Relaxed structures: P6/mmm YB2(10-11) on I4/mcm CuAl2(110)

5 cells of YB2(10-11) on 4 of CuAl2(110), with [1-543] along [001]; the film is strained by +2.2% and +0.4% in the plane and −0.4% along its normal. The learned potential PET-MAD placed the film on the substrate, for up to three pairs of terminations. DFT then relaxed up to 6 Å on each side of the interface, with the rest of the substrate held and the rest of the film rigid, and the same atoms of each slab alone.

The interface (48 Al, 60 B, 24 Cu and 30 Y atoms), relaxed in r2SCAN+rVV10:
162
Lattice="9.5824 0 0 4.7912 8.4711 0 0 0 38.4" pbc="T T F"
Al 4.788 2.121 6.932
Al 9.579 2.121 6.932
Al 7.183 6.357 6.932
Al 11.975 6.357 6.932
Cu 1.197 0.002 7.371
Cu 3.594 0 7.367
Cu 5.989 0.002 7.371
Cu 8.385 0 7.367
Cu 3.593 4.237 7.371
Cu 5.99 4.236 7.367
Cu 8.384 4.237 7.371
Cu 10.781 4.236 7.367
Al 2.395 2.119 8.081
Al 7.186 2.119 8.081
Al 4.791 6.355 8.081
Al 9.582 6.355 8.081
Al 4.79 0.754 9.473
Al 9.581 0.754 9.473
Al 4.79 3.489 9.472
Al 9.581 3.489 9.472
Al 7.186 4.99 9.473
Al 11.977 4.99 9.473
Al 7.185 7.725 9.472
Al 11.976 7.725 9.472
Al 2.396 2.118 10.807
Al 7.187 2.118 10.807
Al 4.792 6.354 10.807
Al 9.583 6.354 10.807
Cu 1.198 0 11.559
Cu 3.593 0 11.559
Cu 5.989 0 11.559
Cu 8.385 0 11.559
Cu 3.593 4.236 11.559
Cu 5.989 4.236 11.559
Cu 8.385 4.236 11.559
Cu 10.78 4.236 11.559
Al 4.791 2.118 12.329
Al 9.582 2.118 12.329
Al 7.187 6.353 12.329
Al 11.978 6.353 12.329
Al 2.369 0.824 13.593
Al 7.245 0.806 13.641
Al 9.583 4.929 13.641
Al 9.623 7.644 13.571
Al 2.413 3.501 13.659
Al 7.143 3.572 13.736
Al 4.757 5.024 13.708
Al 4.839 7.705 13.696
Al 9.69 2.019 14.904
Al 4.774 2.236 14.935
Al 12.113 6.364 14.973
Al 7.007 6.367 15.105
Cu 3.641 0.09 15.496
Cu 10.701 4.071 15.719
Cu 10.847 8.421 15.716
Cu 13.265 8.446 15.807
Cu 3.557 4.319 15.869
Cu 1.251 0.05 16.036
Cu 5.932 4.284 16.043
Al 9.571 6.327 15.984
Cu 8.33 4.27 16.144
Al 7.26 2.119 16.188
Al 2.61 2.11 16.686
Al 4.561 6.457 17.124
Al 5.266 1.36 17.609
Al 9.63 2.501 17.62
Al 11.572 4.869 17.736
Al 7.805 8.013 17.694
Al 7.007 5.495 18.073
Al 7.913 0.415 18.193
Al 4.374 3.861 18.206
Al 10.291 7.272 18.296
B 6.261 0.308 19.698
B 9.212 1.98 19.693
B 2.477 3.722 19.685
B 5.369 5.373 19.674
B 8.229 7.085 19.668
Y 6.714 3.016 19.794
Y 5.685 8.135 19.778
Y 9.538 4.753 19.881
Y 3.742 1.398 19.98
Y 12.471 6.445 19.995
B 7.077 5.704 20.346
B 8.045 0.66 20.407
B 10.886 2.369 20.39
B 4.206 4.047 20.421
B 9.935 7.426 20.459
B 1.858 1.363 21.831
B 4.782 3.063 21.843
B 7.629 4.747 21.824
B 13.395 8.156 21.845
B 10.499 6.427 21.857
Y 6.084 0.715 22.229
Y 8.951 2.408 22.208
Y 11.833 4.093 22.229
Y 5.141 5.791 22.219
Y 7.978 7.485 22.211
B 0.717 0.02 22.575
B 3.598 1.706 22.611
B 6.475 3.397 22.572
B 9.347 5.096 22.586
B 12.22 6.789 22.614
B 4.16 0.724 24.122
B 7.038 2.426 24.116
B 9.903 4.115 24.123
B 12.788 5.811 24.122
B 6.071 7.506 24.115
Y 8.369 0.05 24.499
Y 1.661 1.745 24.499
Y 4.536 3.439 24.499
Y 7.41 5.133 24.499
Y 10.285 6.827 24.499
B 5.872 1.068 24.882
B 8.747 2.762 24.882
B 11.621 4.457 24.882
B 4.914 6.151 24.882
B 7.788 7.845 24.882
B 6.442 0.077 26.401
B 9.317 1.771 26.401
B 2.609 3.465 26.401
B 5.484 5.16 26.401
B 8.358 6.854 26.401
Y 3.945 1.095 26.786
Y 6.82 2.789 26.786
Y 9.695 4.483 26.786
Y 12.569 6.177 26.786
Y 5.862 7.871 26.786
B 8.163 0.412 27.157
B 1.455 2.106 27.157
B 4.33 3.801 27.157
B 7.205 5.495 27.157
B 10.079 7.189 27.157
B 2.018 1.122 28.726
B 4.893 2.816 28.726
B 7.768 4.511 28.726
B 10.642 6.205 28.726
B 13.517 7.899 28.726
Y 6.238 0.429 29.019
Y 9.113 2.123 29.019
Y 2.405 3.818 29.019
Y 5.28 5.512 29.019
Y 8.155 7.206 29.019
B 3.723 1.49 29.454
B 6.598 3.184 29.454
B 9.473 4.878 29.454
B 12.348 6.572 29.454
B 5.64 8.266 29.454
B 4.344 0.399 30.997
B 7.219 2.093 30.997
B 10.093 3.787 30.997
B 3.386 5.481 30.997
B 6.26 7.176 30.997
B 6.055 0.768 31.457
Y 1.856 1.421 31.477
B 8.93 2.462 31.457
Y 4.731 3.116 31.477
B 11.804 4.157 31.457
Y 7.605 4.81 31.477
B 5.096 5.851 31.457
Y 10.48 6.504 31.477
B 7.971 7.545 31.457
Y 13.355 8.198 31.477

The strained slab of P6/mmm YB2(10-11) alone (60 B and 30 Y atoms), relaxed in r2SCAN+rVV10:
90
Lattice="9.5824 0 0 4.7912 8.4711 0 0 0 25.6" pbc="T T F"
B 6.322 0.309 7.006
Y 3.805 1.36 7.014
B 9.197 2.003 7.006
Y 6.68 3.054 7.014
B 2.49 3.698 7.006
Y 9.554 4.748 7.014
B 5.364 5.392 7.006
Y 12.429 6.443 7.014
B 8.239 7.086 7.006
Y 5.721 8.137 7.014
B 8.026 0.681 7.469
B 10.901 2.376 7.469
B 4.193 4.07 7.469
B 7.068 5.764 7.469
B 9.943 7.458 7.469
B 1.928 1.309 8.994
B 4.802 3.003 8.994
B 7.677 4.697 8.994
B 10.552 6.391 8.994
B 13.427 8.085 8.994
Y 6.107 0.694 9.426
Y 8.981 2.388 9.426
Y 11.856 4.082 9.426
Y 5.148 5.776 9.426
Y 8.023 7.47 9.426
B 3.628 1.677 9.738
B 6.503 3.371 9.738
B 9.378 5.065 9.738
B 12.252 6.759 9.738
B 5.545 8.454 9.738
B 4.18 0.714 11.279
B 7.055 2.408 11.279
B 9.93 4.102 11.279
B 12.805 5.797 11.279
B 6.097 7.491 11.279
Y 8.392 0.035 11.656
Y 1.685 1.729 11.656
Y 4.559 3.423 11.656
Y 7.434 5.117 11.656
Y 10.309 6.811 11.656
B 5.896 1.052 12.039
B 8.77 2.747 12.039
B 11.645 4.441 12.039
B 4.937 6.135 12.039
B 7.812 7.829 12.039
B 6.466 0.061 13.558
B 9.34 1.755 13.558
B 2.633 3.45 13.558
B 5.507 5.144 13.558
B 8.382 6.838 13.558
Y 3.969 1.079 13.943
Y 6.844 2.773 13.943
Y 9.718 4.467 13.943
Y 12.593 6.161 13.943
Y 5.885 7.855 13.943
B 8.187 0.396 14.314
B 1.479 2.091 14.314
B 4.354 3.785 14.314
B 7.228 5.479 14.314
B 10.103 7.173 14.314
B 2.042 1.106 15.883
B 4.917 2.8 15.883
B 7.791 4.495 15.883
B 10.666 6.189 15.883
B 13.541 7.883 15.883
Y 6.262 0.413 16.176
Y 9.136 2.107 16.176
Y 2.429 3.802 16.176
Y 5.303 5.496 16.176
Y 8.178 7.19 16.176
B 3.747 1.474 16.611
B 6.622 3.168 16.611
B 9.496 4.862 16.611
B 12.371 6.556 16.611
B 5.663 8.25 16.611
B 4.368 0.383 18.154
B 7.242 2.077 18.154
B 10.117 3.771 18.154
B 3.409 5.466 18.154
B 6.284 7.16 18.154
B 6.078 0.752 18.614
Y 1.879 1.405 18.634
B 8.953 2.446 18.614
Y 4.754 3.1 18.634
B 11.828 4.141 18.614
Y 7.629 4.794 18.634
B 5.12 5.835 18.614
Y 10.504 6.488 18.634
B 7.995 7.529 18.614
Y 13.378 8.182 18.634

The interface (48 Al, 60 B, 24 Cu and 30 Y atoms), relaxed in r2SCAN+rVV10:
162
Lattice="9.5824 0 0 4.7912 8.4711 0 0 0 38.4" pbc="T T F"
Al 4.783 0.748 6.828
Al 9.574 0.748 6.828
Al 4.786 3.498 6.826
Al 9.577 3.498 6.826
Al 7.179 4.984 6.828
Al 11.97 4.984 6.828
Al 7.182 7.733 6.826
Al 11.973 7.733 6.826
Al 2.391 2.121 8.077
Al 7.183 2.121 8.077
Al 4.787 6.357 8.077
Al 9.578 6.357 8.077
Cu 1.195 0.005 8.962
Cu 3.589 0.005 8.965
Cu 5.986 0.005 8.962
Cu 8.381 0.005 8.965
Cu 3.59 4.241 8.962
Cu 5.985 4.24 8.965
Cu 8.381 4.241 8.962
Cu 10.776 4.24 8.965
Al 4.786 2.123 9.665
Al 9.577 2.123 9.665
Al 7.181 6.359 9.665
Al 11.973 6.359 9.665
Al 2.392 0.781 11.061
Al 7.184 0.781 11.061
Al 2.393 3.469 11.058
Al 7.185 3.469 11.058
Al 4.788 5.017 11.061
Al 9.579 5.017 11.061
Al 4.789 7.705 11.058
Al 9.58 7.705 11.058
Al 4.791 2.118 12.385
Al 9.582 2.118 12.385
Al 7.187 6.353 12.385
Al 11.978 6.353 12.385
Cu 5.976 4.206 13.098
Cu 10.807 8.437 13.137
Cu 1.228 0.034 13.155
Cu 3.607 0.023 13.229
Cu 8.399 0.036 13.157
Cu 3.537 4.231 13.175
Cu 8.362 4.238 13.186
Cu 10.734 4.245 13.191
Al 4.788 6.337 13.585
Al 7.173 2.116 13.919
Al 9.569 6.365 13.944
Al 2.37 2.138 13.959
Al 4.753 3.238 15.098
Al 9.674 0.998 15.209
Al 7.021 5.103 15.193
Al 12.068 7.593 15.239
Al 5.003 0.568 15.322
Al 9.443 3.667 15.44
Al 11.935 4.868 15.409
Al 7.415 7.86 15.468
Al 5.095 6.814 16.09
Al 7.023 2.196 16.641
Al 2.141 2.348 16.667
Al 9.592 6.387 16.654
Cu 5.465 4.314 17.085
Cu 8.474 0.179 17.153
Cu 7.982 4.36 17.355
Cu 1.377 0.152 17.572
Al 12.697 6.292 17.648
Cu 10.893 8.419 17.582
Al 4.541 1.84 17.678
Cu 10.593 4.44 17.684
Al 9.424 2.351 18.196
Cu 3.292 3.991 18.337
Al 6.356 6.188 18.251
Cu 8.54 7.809 18.338
B 5.091 0.652 19.707
B 10.86 4.003 19.791
B 4.071 5.648 19.768
Y 2.537 1.69 19.937
B 8.019 2.253 19.937
B 7.013 7.474 19.853
Y 5.563 3.408 19.952
Y 8.394 5.066 20.014
Y 11.116 6.749 19.981
Y 14.019 8.393 19.961
B 6.814 0.995 20.466
B 9.686 2.621 20.501
B 2.995 4.316 20.487
B 5.841 6.063 20.451
B 8.684 7.795 20.502
B 10.247 1.65 21.943
B 3.556 3.359 21.935
B 6.43 5.062 21.919
B 9.283 6.769 21.933
B 12.15 8.44 21.916
Y 4.866 1.023 22.29
Y 10.629 4.393 22.311
Y 3.899 6.099 22.306
Y 6.762 7.806 22.334
Y 7.733 2.733 22.355
B 9.081 0.312 22.687
B 2.387 2.011 22.695
B 5.253 3.709 22.682
B 8.125 5.418 22.694
B 10.992 7.108 22.685
B 2.946 1.039 24.213
B 5.813 2.736 24.214
B 8.693 4.435 24.212
B 11.563 6.118 24.209
B 4.847 7.811 24.213
Y 7.149 0.361 24.592
Y 10.024 2.055 24.592
Y 3.316 3.749 24.592
Y 6.191 5.443 24.592
Y 9.065 7.138 24.592
B 4.652 1.379 24.975
B 7.527 3.073 24.975
B 10.402 4.767 24.975
B 3.694 6.461 24.975
B 6.569 8.155 24.975
B 5.222 0.387 26.494
B 8.097 2.082 26.494
B 10.972 3.776 26.494
B 4.264 5.47 26.494
B 7.139 7.164 26.494
Y 2.725 1.405 26.879
Y 5.6 3.099 26.879
Y 8.475 4.793 26.879
Y 11.35 6.487 26.879
Y 4.642 8.182 26.879
B 6.943 0.723 27.25
B 9.818 2.417 27.25
B 3.11 4.111 27.25
B 5.985 5.805 27.25
B 8.86 7.499 27.25
B 10.381 1.433 28.819
B 3.673 3.127 28.819
B 6.548 4.821 28.819
B 9.423 6.515 28.819
B 12.297 8.209 28.819
Y 5.018 0.74 29.112
Y 7.893 2.434 29.112
Y 10.768 4.128 29.112
Y 4.06 5.822 29.112
Y 6.935 7.516 29.112
B 9.211 0.106 29.547
B 2.503 1.8 29.547
B 5.378 3.494 29.547
B 8.253 5.188 29.547
B 11.128 6.883 29.547
B 3.124 0.709 31.09
B 5.999 2.404 31.09
B 8.874 4.098 31.09
B 11.748 5.792 31.09
B 5.041 7.486 31.09
Y 7.344 0.038 31.57
B 4.835 1.079 31.55
Y 10.218 1.732 31.57
B 7.71 2.773 31.55
Y 3.511 3.426 31.57
B 10.584 4.467 31.55
Y 6.385 5.12 31.57
B 3.877 6.161 31.55
Y 9.26 6.814 31.57
B 6.751 7.855 31.55
